Relaxed structures: Ge/Al0.8125Ga0.1875As0.4375P0.5625 on Ge(110)

Each layer is strained to the substrate's lattice, and an alloy is one quasirandom cell.

Bulk Al0.8125Ga0.1875As0.4375P0.5625, strained in its (110) plane (13 Al, 7 As, 3 Ga and 9 P atoms), relaxed in r2SCAN+rVV10:
32
Lattice="7.9903 0 0 0 11.3 0 0 0 7.7665" pbc="T T T"
Al 3.993 0.037 0.922
Al 0.04 5.651 0.919
P 2.014 4.274 0.955
As 5.98 4.274 0.96
Al 3.957 5.696 0.967
As 2.013 9.874 0.956
As 5.978 9.877 0.958
Al 0.002 11.29 0.971
As 0.009 1.435 2.939
As 3.988 1.433 2.935
Al 2.001 2.899 2.921
As 0.006 7.06 2.931
P 3.986 7.058 2.934
Al 5.991 2.857 2.961
Al 2.046 8.462 2.963
Ga 5.941 8.451 2.956
P 2.012 4.276 4.868
P 5.978 4.271 4.867
Al 3.997 5.643 4.859
Al 7.988 5.598 4.901
P 2.012 9.875 4.87
P 5.978 9.869 4.87
Al 0.004 11.205 4.857
Al 3.99 11.252 4.901
Ga 5.942 2.815 6.749
Al 2.001 8.417 6.746
As 0.008 1.434 6.772
P 3.984 1.434 6.77
Al 2.045 2.856 6.785
P 0.008 7.06 6.772
P 3.989 7.06 6.775
Ga 5.991 8.408 6.755

A superlattice of the two layers (26 Al, 14 As, 6 Ga, 64 Ge and 18 P atoms), relaxed in r2SCAN:
128
Lattice="7.9903 0 0 0 11.3 0 0 0 31.5136" pbc="T T T"
Ge 2.005 4.266 0.914
Ge 5.984 4.273 0.938
Ge 2.001 9.896 0.929
Ge 5.989 9.906 0.942
Ge 0.005 0.013 1.033
Ge 3.99 0.04 0.985
Ge 0.003 5.69 0.98
Ge 3.992 5.705 0.983
Ge 0.001 1.511 2.972
Ge 3.995 1.513 2.953
Ge 1.998 2.936 2.969
Ge 5.993 2.93 2.978
Ge 0.001 7.16 2.953
Ge 3.994 7.163 2.961
Ge 2.001 8.581 2.983
Ge 5.99 8.576 2.987
Ge 0.001 0.096 4.972
Ge 3.995 0.094 4.956
Ge 1.998 4.324 4.981
Ge 5.994 4.327 4.981
Ge 0.001 5.741 4.955
Ge 3.995 5.738 4.958
Ge 1.997 9.979 4.984
Ge 5.994 9.981 4.985
Ge 0.001 1.506 6.971
Ge 3.995 1.505 6.96
Ge 1.998 2.92 6.986
Ge 5.993 2.919 6.981
Ge 0.001 7.153 6.957
Ge 3.995 7.152 6.961
Ge 1.999 8.568 6.98
Ge 5.993 8.567 6.981
Ge 0.001 0.093 8.966
Ge 3.996 0.094 8.96
Ge 1.999 4.331 8.989
Ge 5.993 4.332 8.979
Ge 0.001 5.746 8.96
Ge 3.996 5.747 8.967
Ge 1.999 9.98 8.977
Ge 5.993 9.98 8.98
Ge -0.001 1.506 10.96
Ge 3.997 1.505 10.958
Ge 1.999 2.917 10.995
Ge 5.993 2.92 10.979
Ge 0 7.16 10.955
Ge 3.996 7.159 10.966
Ge 1.998 8.573 10.98
Ge 5.993 8.577 10.987
Ge 0.003 0.118 12.966
Ge 3.993 0.114 12.963
Ge 1.997 4.346 12.994
Ge 5.995 4.344 12.974
Ge 0 5.76 12.952
Ge 3.996 5.756 12.967
Ge 1.997 9.999 12.974
Ge 5.995 9.996 12.991
Ge 5.991 2.862 14.925
Ge 1.999 8.503 14.91
Ge 5.992 8.484 14.929
Ge 0.004 1.456 15.01
Ge 3.991 1.459 15.002
Ge 2 2.892 14.979
Ge 0.01 7.081 14.999
Ge 3.985 7.082 15.014
P 2.005 4.195 16.991
As 5.985 4.209 16.988
Al 0.049 5.578 16.952
Al 3.946 5.616 17.001
As 2.005 9.824 16.988
As 5.985 9.828 16.987
Al 0.002 11.252 16.954
Al 3.993 11.267 16.954
Al 1.999 2.796 18.934
As 0.008 1.346 18.958
As 3.987 1.346 18.974
Al 5.992 2.757 18.971
As 0.007 6.971 18.966
P 3.986 6.969 18.967
Al 2.044 8.361 18.969
Ga 5.944 8.354 18.959
P 2.011 4.193 20.866
P 5.978 4.188 20.866
Al 7.988 5.511 20.923
Al 3.996 5.557 20.88
P 2.012 9.79 20.865
P 5.977 9.783 20.868
Al 0.003 11.116 20.866
Al 3.991 11.162 20.922
Ga 5.943 2.732 22.748
Al 1.999 8.334 22.743
As 0.009 1.35 22.776
P 3.984 1.35 22.783
Al 2.045 2.77 22.777
P 0.008 6.977 22.786
P 3.987 6.979 22.786
Ga 5.991 8.324 22.754
P 2.013 4.192 24.702
As 5.98 4.192 24.719
Al 0.041 5.567 24.693
Al 3.956 5.609 24.734
As 2.012 9.794 24.712
As 5.978 9.797 24.714
Al 0.001 11.208 24.741
Al 3.993 11.254 24.697
As 0.009 1.355 26.71
As 3.987 1.354 26.707
Al 2.001 2.816 26.658
Al 5.99 2.774 26.716
As 0.007 6.976 26.703
P 3.985 6.974 26.694
Al 2.046 8.375 26.711
Ga 5.941 8.362 26.7
P 2.013 4.194 28.587
P 5.977 4.186 28.612
Al 4 5.553 28.613
P 2.014 9.785 28.609
P 5.977 9.777 28.599
Al 7.989 11.095 28.608
Al 7.984 5.505 28.668
Al 3.997 11.147 28.656
P 4 1.344 30.512
As 7.984 1.356 30.499
Al 2.051 2.75 30.479
Ga 5.938 2.77 30.529
P 4.001 7.008 30.509
P 7.984 7.003 30.52
Al 1.998 8.357 30.51
Ga 5.992 8.386 30.536
